Relaxed crystal structures

YPaIr (Pnma), relaxed in r2SCAN:
{"group": "Pnma", "cell": {"a": 8.658, "b": 3.823, "c": 8.664}, "sites": [["Y", "4c", 0.028, 0.25, 0.6715], ["Ir", "4c", 0.2502, 0.25, 0.357], ["Pa", "4c", 0.1444, 0.25, 0.0496]]}

YPaOs (Pnma), relaxed in r2SCAN:
{"group": "Pnma", "cell": {"a": 8.757, "b": 3.803, "c": 8.497}, "sites": [["Y", "4c", 0.0302, 0.25, 0.6705], ["Os", "4c", 0.2481, 0.25, 0.3571], ["Pa", "4c", 0.1492, 0.25, 0.0493]]}
